Relaxed structures: amorphous SiO2/HfO2 with an oxide layer of 75% Dy and 25% Te

Each slab has the added oxide between SiO2 below and HfO2 above. Learned potentials melted, quenched and relaxed it. DFT then relaxed only its middle, for up to 12 steps.

A slab (Dy6Hf24O109Si24Te2), relaxed in r2SCAN:
165
Lattice="10.5 0 0 0 10.5 0 0 0 29" pbc="T T F"
O 4.976 3.59 5.053
O 7.311 4.863 5.105
O 5.118 6.359 5.114
O 6.064 8.851 5.166
O 5.819 0.955 5.255
O 8.28 0.032 5.386
O 0.345 1.408 5.432
O 8.697 2.614 5.36
O 3.318 1.573 5.532
Si 5.746 4.946 5.57
Si 4.845 2.131 5.806
Si 5.002 7.804 5.843
O 3.46 8.271 5.769
Si 6.719 10.214 5.79
Si 9.296 1.217 5.936
Si 8.514 4.124 5.917
O 9.864 5.05 5.863
Si 1.825 1.175 6.11
O 1.703 10.051 6.115
O 1.164 7.209 6.321
Si 2.095 8.552 6.596
Si 0.31 5.913 6.895
O 5.679 4.941 7.203
O 5.481 2.404 7.316
O 1.847 2.175 7.398
O 7.958 3.794 7.414
O 5.318 7.782 7.443
O 6.62 9.999 7.428
O 9.252 0.925 7.565
O 1.253 4.799 7.627
Si 6.4 3.652 7.887
O 9.771 6.56 7.92
O 2.117 8.838 8.194
Si 1.799 3.466 8.376
Si 5.643 9.071 8.377
O 8.858 8.914 8.594
O 4.357 10.012 8.695
Si 9.235 10.477 8.851
O 3.252 3.922 8.98
Si 9.401 7.512 9.135
O 0.307 10.379 9.293
O 6.546 3.563 9.5
Si 1.302 9.131 9.525
O 0.843 3.038 9.657
O 6.454 8.81 9.76
O 3.116 6.511 9.909
O 0.331 7.832 9.88
O 8.158 0.437 9.97
Si 3.518 4.999 10.204
O 8.566 6.808 10.299
Dy 3.788 0.243 10.579
Si 6.973 10.051 10.713
O 2.253 9.102 10.819
O 4.971 4.933 10.902
Si 6.321 4.04 11.048
O 5.731 0.369 11.246
O 3.1 2.203 11.204
O 2.341 4.681 11.358
Dy 1.647 6.852 11.413
O 0.881 0.867 11.548
Te 1.405 2.833 11.491
O 7.573 4.945 11.702
Si 8.71 6.09 11.757
O 7.649 9.389 12.004
O 10.228 5.622 12.115
O 6.211 2.943 12.193
O 10.102 9.246 12.802
Si 0.43 0.171 12.926
O 8.399 7.146 12.986
Si 8.57 8.756 13.115
O 2.018 6.696 13.568
O 1.793 10.188 13.738
O 10.193 1.285 13.791
Dy 6.956 3.074 14.161
Dy 0.36 5.177 14.459
O 8.089 9.248 14.579
O 4.042 5.211 14.689
O 8.874 4.121 14.91
Te 3.241 6.95 14.943
O 7.804 1.346 15.216
O 4.854 2.381 15.223
Si 1.906 9.995 15.327
O 5.743 10.347 15.442
Si 7.379 10.311 15.549
Dy 9.914 2.013 15.731
O 3.271 0.201 15.801
O 9.965 6.595 15.76
O 1.822 8.435 15.766
O 0.837 3.602 15.923
O 6.49 4.422 15.87
Si 4.669 0.953 15.966
O 2.126 6.009 16.145
O 0.788 0.237 16.237
Hf 4.58 4.192 16.276
Hf 8.243 5.53 16.386
O 7.062 7.107 16.477
O 7.715 10.021 17.111
Hf 0.857 7.116 17.392
O 4.856 1.282 17.572
O 4.663 5.683 17.739
O 3.35 3.433 17.772
O 9.936 5.496 17.896
O 10.147 8.763 17.959
O 10.408 1.771 18.069
Dy 1.062 3.835 18.119
Hf 6.126 7.008 18.172
O 5.311 8.934 18.206
O 7.404 5.234 18.298
Hf 0.938 10.355 18.269
O 2.163 8.59 18.427
Hf 6.457 0.324 18.464
O 7.466 2.085 18.475
O 1.891 5.874 18.713
O 2.584 0.442 19.218
Hf 3.743 2.144 19.446
Hf 3.587 5.188 19.509
Hf 3.787 9.066 19.505
Hf 9.019 1.784 19.562
Hf 8.87 5.555 19.602
O 7.584 7.395 19.563
Hf 8.973 8.812 19.612
O 9.79 3.688 19.946
O 7.809 10.463 19.874
O 10.319 0.041 19.996
O 4.99 0.271 20.038
O 2.324 3.484 19.963
O 4.977 3.662 20.045
O 4.583 7.109 19.961
O 10.121 7.134 20.087
O 3.741 1.897 21.692
O 8.992 1.893 21.691
O 3.743 5.39 21.687
O 8.99 5.395 21.687
O 3.74 8.906 21.684
O 8.989 8.905 21.683
O 1.016 1.895 21.89
O 6.266 1.892 21.881
O 1.013 5.392 21.884
O 6.264 5.388 21.887
O 1.014 8.896 21.88
O 6.263 8.891 21.884
Hf 5.147 0.142 22.173
Hf 10.398 0.145 22.175
Hf 5.148 3.638 22.178
Hf 10.4 3.641 22.178
Hf 5.153 7.14 22.174
Hf 10.401 7.145 22.171
Hf 2.484 1.893 23.278
Hf 7.731 1.889 23.273
Hf 2.486 5.392 23.269
Hf 7.736 5.389 23.272
Hf 2.485 8.897 23.268
Hf 7.736 8.894 23.269
O 3.774 0.145 23.646
O 9.023 0.141 23.648
O 9.023 3.644 23.646
O 3.777 7.146 23.639
O 9.028 7.146 23.64
O 1.332 0.142 23.702
O 6.58 0.142 23.698
O 1.335 3.646 23.704
O 3.776 3.644 23.65
O 6.583 3.637 23.703
O 1.339 7.145 23.692
O 6.589 7.14 23.699

A slab (Dy6Hf24O109Si24Te2), relaxed in r2SCAN:
165
Lattice="10.5 0 0 0 10.5 0 0 0 30" pbc="T T F"
O 4.485 0.013 5.056
O 4.401 7.62 5.119
O 4.502 2.638 5.602
O 2.312 8.982 5.696
Si 3.951 9.093 5.655
O 3.802 5.15 5.798
Si 5.057 1.201 6.053
O 6.688 1.162 6.218
O 2.048 3.235 6.43
Si 3.596 3.694 6.447
Si 4.222 6.594 6.399
O 0.42 6.954 6.833
Si 1.615 8.083 6.905
O 8.996 0.065 7.105
O 10.227 4.294 7.056
O 5.656 6.439 7.142
O 4.698 9.013 7.119
O 8.428 6.353 7.331
O 2.917 7.122 7.314
Si 7.608 0.792 7.534
Si 0.862 3.185 7.53
O 4.47 0.941 7.57
Si 9.959 5.845 7.572
O 0.477 1.61 7.713
O 0.916 9.347 7.706
Si 10.395 0.1 7.967
O 4.059 3.789 7.994
Si 6.963 6.134 8.034
O 6.933 4.547 8.324
Si 5.059 10.08 8.266
O 8.03 2.126 8.405
O 6.671 10.283 8.433
O 1.39 3.783 8.957
Si 7.146 3.205 9.191
O 10.262 5.861 9.151
O 5.738 2.454 9.36
O 6.842 7.036 9.361
Si 4.475 3.444 9.527
O 10.264 0.075 9.561
O 4.363 9.645 9.66
Si 0.745 4.874 9.973
O 5.101 4.713 10.433
O 3.466 2.748 10.537
O 1.968 5.717 10.576
O 8.038 0.108 10.708
O 7.543 3.717 10.701
Si 7.308 7.377 10.844
O 2.45 8.267 10.751
O 8.884 7.67 10.902
Si 9.603 0.334 10.979
Si 3.464 9.546 11.032
O 2.596 0.407 11.192
O 10.322 4.285 11.152
Si 6.384 4.576 11.454
O 6.541 8.617 11.503
O 9.71 1.787 11.618
Si 1.989 6.969 11.595
O 5.563 0.594 11.665
Si 6.877 10.222 11.725
Si 2.9 1.879 11.783
O 6.965 6.084 11.828
O 10.189 9.724 12.011
O 1.562 2.67 12.15
Si 0.02 3.056 12.182
Si 9.75 8.178 12.17
O 0.511 7.205 12.268
O 3.975 9.186 12.548
O 5.927 3.973 12.898
O 2.832 6.549 12.888
O 3.653 1.917 13.23
O 7.402 10.389 13.292
Te 4.151 4.551 13.539
O 8.863 8.092 13.523
O 10.18 3.453 13.69
Dy 5.076 0.261 13.776
O 4.981 6.13 14.123
Dy 3.666 7.964 14.332
Dy 7.066 6.799 14.374
O 5.725 8.63 14.681
Hf 8.557 9.721 14.847
O 10.067 0.537 14.933
O 7.913 2.608 15.089
O 9.27 5.902 15.119
O 1.36 7.912 15.149
Te 0.649 6.143 15.214
O 3.99 4.035 15.349
O 3.159 10.195 15.28
O 5.302 1.744 15.4
Hf 9.874 2.427 15.408
Dy 3.045 1.953 15.842
O 7.236 0.231 16.032
Si 6.803 1.828 15.973
O 7.959 8.112 16.035
O 6.704 5.615 16.267
O 1.138 3.237 16.402
O 3.796 8.093 16.826
Dy 5.955 8.96 16.844
Hf 2.076 9.232 16.769
Hf 8.452 5.86 17.136
O 0.368 6.319 17.098
O 9.293 1.76 17.264
O 0.015 9.22 17.292
O 6.721 2.654 17.375
Dy 5.141 4.362 17.541
O 2.062 0.537 17.721
O 3.838 2.61 17.741
O 9.579 4.308 17.808
O 2.985 5.452 17.868
Hf 1.27 4.481 18.199
O 5.355 0.007 18.343
Hf 10.291 0.432 18.416
O 5.631 7.58 18.559
O 1.978 8.151 18.586
Hf 8.316 2.886 18.658
O 8.503 7.089 18.68
O 7.242 4.789 18.779
O 8.412 10.31 18.845
Hf 3.676 7.133 18.926
Hf 10.464 7.806 18.921
Hf 3.808 1.154 19.123
O 0.666 5.936 19.625
O 10.127 2.182 19.674
O 4.779 5.437 19.804
Hf 6.711 6.488 19.821
O 0.281 9.646 19.889
Hf 6.766 10.287 19.908
O 7.154 1.951 19.993
O 2.018 3.712 19.951
O 4.655 2.658 20.367
O 2.281 0.974 20.47
O 7.173 8.401 20.716
O 4.757 0.127 20.751
O 9.906 7.617 20.948
O 3.753 7.771 20.877
Hf 0.962 2.409 21.258
Hf 3.679 4.197 21.281
Hf 0.59 5.963 21.716
Hf 6.245 2.396 21.761
O 7.036 6.056 21.753
Hf 0.431 9.373 21.846
O 7.122 0.353 21.856
O 2.577 5.723 22.001
Hf 3.481 0.632 22.236
O 0.17 4.057 22.282
Hf 8.343 7.676 22.317
O 0.129 0.889 22.379
O 2.728 2.561 22.408
O 5.362 4.184 22.51
O 2.195 9.688 22.54
O 8.15 2.764 22.574
O 1.109 7.598 22.788
Hf 3.2 7.756 22.791
O 9.285 9.355 22.935
O 9.406 6.098 23.024
O 5.197 1.375 23.06
Hf 8.918 1.013 23.494
Hf 6.004 5.898 23.533
O 4.317 9.489 23.492
Hf 6.236 9.94 23.473
O 6.802 7.968 23.644
Hf 9.043 4.14 23.709
O 4.25 6.629 24.035
O 7.389 4.899 24.507
O 9.641 2.485 24.613
O 7.476 0.321 24.664

A slab (Dy6Hf24O109Si24Te2), relaxed in r2SCAN:
165
Lattice="10.5 0 0 0 10.5 0 0 0 30" pbc="T T F"
O 0.985 2.749 5.465
O 1.237 5.369 5.591
O 4.037 5.784 5.662
O 2.121 0.061 5.839
O 10.129 0.573 5.839
O 2.299 7.861 5.816
O 9.185 4.072 6.047
Si 2.515 6.272 6.139
O 8.583 8.67 6.144
Si 1.067 1.28 6.174
O 7.373 2.01 6.227
Si 0.334 4.105 6.162
O 6.572 4.59 6.15
O 6.233 7.219 6.21
Si 5.492 5.781 6.476
Si 7.741 3.559 6.678
Si 1.964 9.177 6.714
O 6.373 9.893 6.683
Si 7.108 8.425 6.843
Si 9.562 9.841 6.752
Si 7.122 0.737 7.242
O 0.416 9.106 7.264
O 1.441 1.63 7.743
O 8.574 0.166 7.769
O 0.587 4.054 7.762
O 2.531 6.176 7.757
O 5.068 5.57 8.037
O 2.905 9.26 8.04
O 7.752 3.458 8.334
O 3.155 3.699 8.307
O 7.347 8.009 8.402
O 6.284 1.317 8.498
Si 1.657 3.068 8.479
Si 3.575 5.255 8.591
Si 6.989 2.516 9.437
Si 2.671 9.355 9.637
Si 7.658 7.851 9.95
O 1.37 8.452 9.976
O 1.42 2.821 10.059
O 5.983 3.501 10.233
O 3.802 5.139 10.235
O 7.725 6.252 10.219
O 9.154 8.453 10.182
O 4.03 8.752 10.22
O 2.438 0.345 10.264
O 9.377 4.007 10.345
O 7.93 1.733 10.525
O 10.448 6.262 10.605
Si 0.076 7.877 10.72
Si 8.966 5.452 10.822
O 6.548 8.478 10.93
Si 2.393 1.787 10.967
O 3.799 2.534 11.034
Si 4.653 3.94 11.073
Si 5.028 8.742 11.487
Dy 0.306 3.895 11.918
O 9.419 10.492 11.946
Si 8.481 1.329 11.988
O 5.061 10.243 12.133
O 1.581 1.954 12.331
O 0.225 8.248 12.296
O 8.927 5.323 12.445
O 4.921 4.307 12.616
O 4.48 7.71 12.568
O 9.429 2.391 12.79
O 7.255 0.99 12.957
Si 9.992 9.469 13.052
Si 5.859 0.331 13.414
O 8.833 8.84 13.992
O 0.597 10.151 14.021
O 5.046 1.414 14.22
Hf 0.604 1.792 14.225
O 0.487 4.009 14.2
Dy 7.814 4.966 14.273
O 6.237 9.466 14.34
O 6.902 6.978 14.416
Dy 4.684 7.477 14.618
Dy 4.45 3.491 14.66
Si 7.488 8.466 14.779
O 2.398 2.189 14.99
O 0.705 6.488 15.329
O 3.837 5.694 15.476
O 6.445 3.933 15.601
Si 0.293 4.953 15.555
Dy 1.286 8.518 15.643
O 10.24 1.613 15.897
O 9.188 4.826 15.944
O 3.523 8.833 15.978
O 7.628 0.909 16.368
O 7.632 8.459 16.36
O 1.326 4.36 16.727
Te 5.877 1.208 16.833
O 3.699 3.356 16.913
O 0.081 9.463 16.947
Te 2.056 2.387 17.018
Hf 3.328 5.403 17.393
Hf 9.431 0.476 17.471
Dy 7.55 4.249 17.639
O 5.717 10.039 17.723
O 2.674 7.38 17.949
O 3.127 0.573 18.049
Hf 3.858 9.149 17.978
O 8.817 2.487 18.226
O 5.115 5.461 18.164
Hf 7.336 8.345 18.3
O 6.071 2.377 18.366
O 8.278 6.471 18.44
O 8.332 9.878 18.805
O 5.427 7.932 18.886
O 2.214 2.77 18.984
O 0.202 0.826 19.08
O 2.227 5.363 19.342
O 2.604 9.3 19.732
Hf 2.098 0.79 19.907
O 6.912 4.492 19.894
O 9.781 4.26 19.996
Hf 2.157 7.307 19.967
Hf 9.421 2.313 20.07
Hf 5.576 6.127 20.1
Hf 5.765 2.849 20.299
Hf 9.083 6.037 20.281
Hf 2.465 3.84 20.613
O 4.388 4.378 20.58
O 0.287 7.087 20.692
O 3.791 1.938 20.784
O 7.526 2.025 20.833
O 7.355 7.048 20.795
O 0.83 2.233 20.945
O 3.894 7.036 20.857
O 2.21 0.491 22.465
O 5.719 0.494 22.463
O 9.22 0.494 22.459
O 2.208 5.743 22.467
O 5.717 5.748 22.463
O 9.214 5.747 22.47
O 2.213 3.015 22.665
O 5.715 3.019 22.655
O 9.214 3.021 22.657
O 2.223 8.268 22.662
O 5.722 8.271 22.654
O 9.225 8.269 22.662
Hf 0.461 1.901 22.948
Hf 7.467 1.903 22.944
Hf 3.971 7.154 22.949
Hf 7.471 7.154 22.95
Hf 3.965 1.903 22.951
Hf 0.471 7.151 22.955
Hf 5.716 4.488 24.044
Hf 5.724 9.736 24.045
Hf 9.225 9.739 24.046
Hf 2.213 4.486 24.05
Hf 9.214 4.487 24.05
Hf 2.223 9.736 24.051
O 0.466 0.525 24.42
O 3.968 0.527 24.419
O 7.476 0.527 24.414
O 0.466 5.776 24.427
O 3.964 5.778 24.416
O 7.463 5.779 24.422
O 0.46 3.334 24.477
O 3.967 3.338 24.475
O 7.463 3.337 24.473
O 0.476 8.584 24.483
O 3.978 8.586 24.477
O 7.471 8.587 24.475

A slab (Dy6Hf24O109Si24Te2), relaxed in r2SCAN:
165
Lattice="10.5 0 0 0 10.5 0 0 0 29" pbc="T T F"
O 5.09 1.649 5.077
O 2.459 2.173 5.093
O 3.092 10.142 5.06
O 7.808 2.2 5.342
O 2.63 7.328 5.367
Si 3.602 1.123 5.563
O 6.095 4.151 5.604
O 10.441 2.784 5.657
O 9.418 0.23 5.821
Si 6.279 2.517 5.794
O 2.141 4.635 5.751
O 0.182 6.115 5.813
Si 3.26 8.761 5.91
Si 1.507 3.139 5.99
Si 9.194 1.832 6.119
Si 1.749 6.162 6.143
O 4.846 8.746 6.134
O 8.343 5.433 6.25
O 9.32 8.074 6.377
O 6.265 6.781 6.55
Si 6.777 5.261 6.594
Si 9.443 6.507 6.749
O 7.219 9.412 6.672
Si 8.832 9.543 6.773
Si 6.088 8.315 7.04
O 3.617 1.126 7.194
O 6.202 2.205 7.393
O 2.619 8.9 7.388
O 1.699 2.822 7.585
O 8.988 1.961 7.744
O 1.749 6.509 7.75
O 6.53 4.688 8.094
Si 3.077 2.262 8.221
O 4.138 3.494 8.321
O 9.324 9.931 8.272
O 9.465 6.393 8.38
Si 5.746 3.326 8.471
Si 2.61 7.685 8.463
O 5.972 8.357 8.673
O 3.969 6.852 8.776
Si 9.049 0.883 8.961
O 2.968 1.546 9.644
O 7.647 0.785 9.747
O 10.37 4.143 9.719
O 1.888 8.374 9.716
Si 9.595 5.571 9.766
Si 5.064 7.539 9.765
O 10.184 1.44 9.969
O 6.292 3.166 10.017
O 8.087 5.23 10.249
O 5.208 0.385 10.598
O 5.806 6.45 10.668
Si 10.192 2.874 10.763
O 10.351 6.542 10.825
O 4.159 8.29 10.916
Si 6.778 0.307 11.017
Si 3.758 1.037 10.971
Si 7.399 3.935 10.952
Si 2.609 8.757 11.098
O 7.226 9.246 11.309
O 8.666 3.035 11.392
O 2.747 10.309 11.514
O 0.792 2.883 11.896
O 3.854 2.139 12.079
Si 6.294 6.18 12.182
Si 0.135 7.277 12.224
O 1.647 7.996 12.189
O 6.613 4.577 12.272
O 7.095 1.083 12.398
O 9.646 8.566 12.412
O 7.643 6.986 12.518
Si 8.025 8.555 12.541
Dy 2.328 2.974 13.33
O 5.263 6.63 13.37
O 0.059 6.235 13.456
O 3.633 4.631 13.922
O 7.564 9.235 13.94
Te 3.211 6.464 14.035
O 3.644 8.854 14.29
Te 2.262 10.121 14.313
Hf 7.312 0.812 14.366
O 3.213 1.257 14.656
O 0.861 3.55 14.896
O 5.695 0.047 15.127
O 6.468 2.633 15.101
Hf 0.143 5.226 15.242
Dy 5.771 8.27 15.212
Dy 5.733 4.803 15.291
O 1.771 6.428 15.526
O 7.005 6.508 15.528
O 4.207 6.554 15.701
O 8.378 0.702 16.047
Hf 4.84 1.675 15.964
O 1.736 9.97 16.046
O 4.046 3.508 16.388
O 9.235 4.976 16.603
O 6.513 8.542 17.3
Hf 2.736 6.776 17.376
O 3.749 8.549 17.448
O 6.535 4.648 17.483
Dy 7.873 6.606 17.543
O 3.74 1.154 17.559
O 6.252 1.363 17.562
Dy 7.972 2.922 17.602
O 1.64 4.845 17.634
Hf 7.744 10.168 17.712
O 1.321 1.506 17.756
O 1.306 8.168 17.784
Hf 2.671 3.053 17.855
Hf 2.426 10.038 17.997
O 9.04 8.698 18.08
O 4.164 6.12 18.617
O 8.853 0.991 18.684
O 9.601 3.365 18.962
O 9.508 6.372 19.108
Dy 5.206 8.304 19.129
O 4.163 3.143 19.199
Hf 5.547 4.763 19.244
Hf 0.334 4.914 19.238
Hf 5.172 1.257 19.298
Hf 0.087 1.576 19.302
Hf 0.035 8.12 19.272
O 3.891 10.169 19.519
O 6.653 6.502 19.627
O 1.049 10.088 19.604
O 6.614 10.153 19.591
O 6.72 3.037 19.688
O 1.532 3.148 19.736
O 1.508 6.599 19.754
O 0.277 1.347 21.357
O 5.526 1.341 21.369
O 0.272 4.842 21.358
O 5.522 4.836 21.371
O 0.274 8.344 21.359
O 5.523 8.332 21.371
O 2.806 1.341 21.553
O 8.054 1.339 21.563
O 2.801 4.845 21.555
O 8.048 4.837 21.571
O 2.803 8.344 21.555
O 8.052 8.339 21.566
Hf 1.688 3.092 21.837
Hf 1.687 6.593 21.839
Hf 1.688 10.093 21.839
Hf 6.937 3.087 21.858
Hf 6.937 6.588 21.857
Hf 6.94 10.089 21.853
Hf 4.272 1.34 22.95
Hf 9.529 1.34 22.948
Hf 9.529 4.838 22.95
Hf 9.527 8.34 22.949
Hf 4.27 4.841 22.951
Hf 4.271 8.34 22.951
O 0.324 3.093 23.315
O 5.567 3.087 23.33
O 0.323 6.591 23.316
O 5.568 6.585 23.33
O 0.323 10.095 23.314
O 5.567 10.089 23.32
O 3.125 3.092 23.366
O 8.382 3.087 23.383
O 3.125 6.594 23.371
O 8.383 6.591 23.379
O 3.124 10.091 23.374
O 8.381 10.091 23.379

A slab (Dy6Hf24O109Si24Te2), relaxed in r2SCAN:
165
Lattice="10.5 0 0 0 10.5 0 0 0 29" pbc="T T F"
O 4.387 8.602 5.054
O 2.157 7.042 5.194
O 7.006 9.18 5.219
O 1.742 9.541 5.272
O 4.971 0.527 5.464
O 9.665 8.575 5.482
Si 2.89 8.423 5.63
Si 5.517 9.542 5.771
O 5.868 2.868 5.909
O 2.182 4.626 5.934
O 10.315 5.756 5.874
O 10.125 0.453 6.002
O 7.888 6.806 5.978
O 8.047 4.34 6.078
Si 8.16 8.385 6.053
Si 0.329 9.527 6.092
O 3.144 2.26 6.217
Si 1.388 6 6.171
Si 4.702 1.822 6.375
O 0.4 2.81 6.393
Si 8.85 5.644 6.543
Si 1.938 3.24 6.697
Si 7.188 3.207 6.8
Si 9.874 1.693 6.974
O 8.286 2.009 6.956
O 3.113 8.473 7.247
O 5.635 9.435 7.384
O 8.072 8.752 7.647
O 0.643 9.047 7.63
O 1.496 6.551 7.703
O 4.987 1.571 7.968
O 8.966 5.626 8.166
Si 1.843 8.073 8.171
O 1.97 3.516 8.282
O 6.578 3.609 8.27
O 10.328 1.296 8.458
Si 6.776 9.222 8.511
Si 5.557 2.585 9.091
O 7.594 10.411 9.319
O 5.994 8.39 9.638
O 4.139 3.08 9.675
O 9.808 3.686 9.704
Si 9.015 5.138 9.748
O 2.107 8.444 9.67
Si 10.428 2.195 9.809
Si 2.579 3.408 9.784
O 6.364 1.938 10.286
O 1.457 2.349 10.443
O 4.468 6.463 10.413
O 9.813 6.375 10.45
O 9.481 9.071 10.557
Si 8.581 10.424 10.612
O 7.733 4.883 10.732
O 9.675 1.192 10.844
O 2.656 4.645 10.806
Si 5.196 7.819 10.932
Si 2.24 8.787 11.225
Si 9.909 7.705 11.358
Si 3.999 5.33 11.485
O 3.869 8.707 11.498
O 5.326 4.425 11.754
O 1.04 7.789 11.817
O 7.636 0.234 11.886
Si 6.546 1.486 11.853
O 1.89 10.152 11.953
Si 6.926 4.404 12.112
O 6.156 7.698 12.161
O 5.223 0.985 12.516
O 7.26 2.832 12.475
O 3.468 5.957 12.849
O 9.193 7.805 12.768
Dy 0.965 1.422 12.937
O 7.285 5.229 13.458
Dy 3.977 10.088 13.539
O 2.796 1.348 13.854
O 0.876 3.486 13.857
Dy 7.262 7.587 13.989
Dy 0.582 8.327 14.041
O 0.09 6.282 14.412
O 2.726 8.183 14.378
O 0.315 10.489 14.461
O 5.82 9.382 14.623
Hf 3.61 6.328 14.756
O 4.498 4.462 15.059
O 5.463 6.777 15.146
Te 0.273 4.649 15.232
O 8.401 9.214 15.187
Dy 3.041 2.898 15.318
Dy 6.509 4.893 15.56
O 2.058 5.088 15.73
Te 6.982 10.237 15.86
O 4.725 1.736 16.068
O 7.948 6.524 16.166
Hf 0.035 0.416 16.394
O 8.692 1.338 16.39
O 1.242 2.085 16.435
O 6.924 8.992 17.474
O 9.753 9.267 17.577
O 1.665 10.294 17.568
O 6.618 3.694 17.681
Hf 8.53 7.572 17.708
O 3.2 3.417 17.828
O 9.687 3.793 17.804
Hf 4.986 2.239 17.886
O 10.435 6.694 18.001
O 2.657 7.79 17.998
O 6.51 1.037 18.298
Hf 8.396 2.152 18.257
O 10.26 1.347 18.395
Hf 1.786 1.842 18.433
O 3.701 0.925 18.721
Si 1.346 7.203 18.671
O 4.865 5.781 19.113
O 8.166 5.967 19.058
Hf 2.919 9.61 19.176
Hf 10 4.85 19.319
Hf 3.279 4.643 19.429
Hf 6.552 4.792 19.435
Hf 6.716 9.834 19.403
O 1.573 5.803 19.481
Hf 10.133 10.102 19.458
O 8.378 0.621 19.729
O 1.351 3.322 19.818
O 1.085 8.386 19.81
O 8.31 8.547 19.757
O 4.862 8.995 19.761
O 4.916 3.314 19.872
O 8.297 3.475 19.903
O 1.462 0.427 19.968
O 3.082 4.475 21.508
O 6.584 4.471 21.507
O 10.082 4.474 21.506
O 3.089 9.72 21.503
O 6.583 9.723 21.505
O 10.09 9.725 21.502
O 3.085 1.946 21.693
O 6.58 1.946 21.698
O 10.083 1.949 21.7
O 3.083 7.195 21.703
O 6.587 7.193 21.695
O 10.079 7.197 21.701
Hf 1.334 3.064 21.986
Hf 4.832 3.066 21.988
Hf 8.331 3.063 21.988
Hf 1.332 8.311 21.986
Hf 4.836 8.312 21.987
Hf 8.332 8.313 21.986
Hf 3.086 0.476 23.084
Hf 6.582 0.478 23.089
Hf 10.084 0.476 23.086
Hf 3.08 5.725 23.093
Hf 6.583 5.727 23.09
Hf 10.078 5.726 23.091
O 1.337 1.622 23.51
O 4.831 1.627 23.516
O 8.331 1.626 23.515
O 1.33 4.43 23.462
O 4.83 4.433 23.463
O 8.331 4.434 23.462
O 1.327 6.872 23.516
O 4.836 6.875 23.514
O 8.329 6.878 23.521
O 1.337 9.68 23.457
O 4.837 9.683 23.459
O 8.337 9.686 23.454
